Relaxed surfaces of Sn2PBr (R-3m)

Miller indices refer to the conventional cell with roughly a = 4.0 Å, c = 22.7 Å. A slab's termination, or an adsorbate's site, needn't be the most stable one. Unless it was free, the lattice is the bulk crystal's, which may come from another functional.

A (0001) slab (4 Br, 4 P and 8 Sn atoms), relaxed in r2SCAN+rVV10:
16
Lattice="4.1062 0 0 0 7.1122 0 0 0 29.0416" pbc="T T F"
Br 0 6.97 7.237
Sn 0 2.225 9.045
Sn 2.053 5.796 9.048
P 2.053 1.047 10.399
P 0 4.686 10.862
Sn 2.053 3.515 12.219
Sn 0 7.032 12.165
Br 2.053 5.903 14.117
Br 0 2.394 14.925
Sn 0 4.783 16.822
Sn 2.053 1.266 16.877
P 2.053 3.611 18.18
P 0 0.138 18.643
Sn 0 2.502 19.993
Sn 2.053 6.073 19.997
Br 2.053 1.327 21.804

A (0001) slab (2 Br, 2 P and 4 Sn atoms), relaxed in r2SCAN+rVV10 with the first 3 atoms held:
8
Lattice="4.1062 0 0 -2.0531 3.5561 0 0 0 26.8528" pbc="T T F"
P 2.053 1.185 10.83
Sn 0 0 12.332
Br 0 2.371 14.521
Br 0 0 7.432
Sn 0 2.371 9.223
Sn 2.053 1.185 16.462
P 0 0 18.069
Sn 0 2.371 19.47

A (10-14) slab (5 Br, 5 P and 10 Sn atoms), relaxed in r2SCAN+rVV10:
20
Lattice="4.1062 0 0 0 8.7725 0 0 0 26.6192" pbc="T T F"
Sn 0 5.264 7.248
Br 2.053 2.487 7.445
Sn 0 0.199 7.521
P 2.053 7.021 7.49
Br 0 4.715 10.044
Sn 2.053 7.138 10.135
P 0 0.304 10.275
Sn 2.053 2.144 10.487
Sn 0 0.062 13.053
P 2.053 1.922 13.31
Br 2.053 6.308 13.31
Sn 0 3.782 13.567
Sn 2.053 1.7 16.132
P 0 3.54 16.345
Sn 2.053 5.479 16.484
Br 0 7.901 16.575
Sn 0 3.645 19.098
P 2.053 5.596 19.129
Br 2.053 1.357 19.174
Sn 0 7.353 19.372
